Relaxed structures: P4mm BaTiO3(100) on P4/nmm Bi2OS2(001)

1 cell of BaTiO3(100) on 1 of Bi2OS2(001), with [001] along [100]; the film is strained by −0.6% and −2.2% in the plane and +2.1% along its normal. The learned potential PET-MAD placed the film on the substrate, for up to three pairs of terminations. DFT then relaxed up to 6 Å on each side of the interface, with the rest of the substrate held and the rest of the film rigid, and the same atoms of each slab alone.

The interface (5 Ba, 8 Bi, 19 O, 8 S and 5 Ti atoms), relaxed in r2SCAN+rVV10:
45
Lattice="3.9508 0 0 0 3.9508 0 0 0 60.48" pbc="T T F"
S 0.004 1.98 7.784
Bi 1.967 0.002 8.127
S 1.976 0.002 10.613
Bi 0 1.975 11.947
O 0 0 13.202
O 1.975 1.975 13.202
Bi 1.975 0 14.457
S 0 1.975 15.809
Bi 0 1.975 18.312
S 1.975 0 18.674
S 0 1.975 21.651
Bi 1.975 0 22.012
S 1.975 0 24.516
Bi 0 1.975 25.868
O 0 0 27.122
O 1.975 1.975 27.122
Bi 1.975 0 28.377
S 0.005 1.97 29.684
S 1.974 0.004 32.012
Bi 0.056 1.92 32.237
O 3.935 0.003 34.534
O 1.975 1.993 34.535
Ti 2.075 3.853 34.655
O 1.998 3.93 36.543
Ba 0.055 1.922 36.566
O 2 1.969 38.581
O 0.01 3.929 38.58
Ti 2.063 3.863 38.646
O 2.007 3.924 40.547
Ba 0.057 1.916 40.653
O 0.009 0.004 42.623
O 1.998 1.98 42.623
Ti 2.063 3.85 42.746
O 2.007 3.924 44.607
Ba 0.057 1.916 44.713
O 0.009 0.004 46.683
O 1.998 1.98 46.683
Ti 2.063 3.85 46.806
Ba 0.054 1.92 48.725
O 2.016 3.912 48.705
O 2.021 1.934 50.784
O 0.047 3.906 50.784
Ti 2.016 3.898 50.831
Ba 0.045 1.927 52.689
O 2.019 3.906 52.713

The strained slab of P4mm BaTiO3(100) alone (5 Ba, 15 O and 5 Ti atoms), relaxed in r2SCAN+rVV10:
25
Lattice="3.9508 0 0 0 3.9508 0 0 0 32" pbc="T T F"
O 1.98 1.998 6.91
O 3.931 3.95 6.91
Ti 2.079 3.852 7.052
Ba 0.063 1.916 8.9
O 2.013 3.918 8.904
O 2.011 1.959 10.949
O 0.021 3.92 10.949
Ti 2.078 3.85 11.014
O 2.021 3.912 12.913
Ba 0.071 1.904 13.019
O 2.011 1.968 14.989
O 0.023 3.943 14.989
Ti 2.076 3.838 15.113
O 2.021 3.912 16.974
Ba 0.071 1.904 17.079
O 2.011 1.968 19.049
O 0.023 3.943 19.049
Ti 2.076 3.838 19.173
Ba 0.067 1.908 21.092
O 2.029 3.9 21.072
O 2.035 1.922 23.15
O 0.06 3.894 23.15
Ti 2.03 3.887 23.198
Ba 0.059 1.915 25.056
O 2.032 3.894 25.079

The interface (5 Ba, 8 Bi, 19 O, 8 S and 5 Ti atoms), relaxed in r2SCAN+rVV10:
45
Lattice="3.9508 0 0 0 3.9508 0 0 0 60.48" pbc="T T F"
S 0.004 1.98 7.399
Bi 1.967 0.002 7.742
S 1.976 0.002 10.227
Bi 0 1.975 11.562
O 0 0 12.817
O 1.975 1.975 12.817
Bi 1.975 0 14.072
S 0 1.975 15.423
Bi 0 1.975 17.927
S 1.975 0 18.288
S 0 1.975 21.266
Bi 1.975 0 21.627
S 1.975 0 24.131
Bi 0 1.975 25.482
O 0 0 26.737
O 1.975 1.975 26.737
Bi 1.975 0 27.992
S 0 1.975 29.319
S 1.976 0.001 31.843
Bi 0.002 1.979 31.814
O 0.005 1.988 35.027
Ba 1.98 0.007 35.088
O 0.007 0.016 36.987
Ti 0.005 1.974 36.989
O 1.982 1.988 36.987
Ba 1.988 0 39.016
O 0.001 1.992 38.997
O 3.942 0.046 40.978
O 1.954 2.021 40.978
Ti 0.057 1.916 41.102
O 0.001 1.99 42.962
Ba 2.002 3.933 43.068
O 3.942 0.046 45.038
O 1.954 2.021 45.038
Ti 0.057 1.916 45.161
O 0.001 1.99 47.022
Ba 2.002 3.933 47.128
O 0.002 0.037 49.083
Ti 0.045 1.927 49.124
O 1.962 1.994 49.082
O 0.001 1.987 51.086
Ba 2.005 3.932 51.166
Ti 0.093 1.894 53.005
O 3.915 0.086 53.116
O 1.906 2.025 53.113

The strained slab of P4mm BaTiO3(100) alone (5 Ba, 15 O and 5 Ti atoms), relaxed in r2SCAN+rVV10:
25
Lattice="3.9508 0 0 0 3.9508 0 0 0 32" pbc="T T F"
Ba 1.985 0.009 6.993
O 0.004 1.992 6.966
O 0.006 0.017 8.895
Ti 0.013 1.981 8.9
O 1.979 1.99 8.895
Ba 1.991 0.003 10.938
O 0.001 1.994 10.92
O 3.944 0.048 12.9
O 1.956 2.024 12.9
Ti 0.058 1.918 13.023
O 0.003 1.993 14.884
Ba 2.003 3.935 14.99
O 3.944 0.048 16.96
O 1.956 2.024 16.96
Ti 0.058 1.918 17.083
O 0.003 1.993 18.944
Ba 2.003 3.935 19.05
O 0.003 0.04 21.004
Ti 0.047 1.93 21.045
O 1.964 1.996 21.004
O 0.003 1.99 23.007
Ba 2.006 3.934 23.087
Ti 0.094 1.897 24.926
O 3.917 0.088 25.037
O 1.908 2.028 25.035
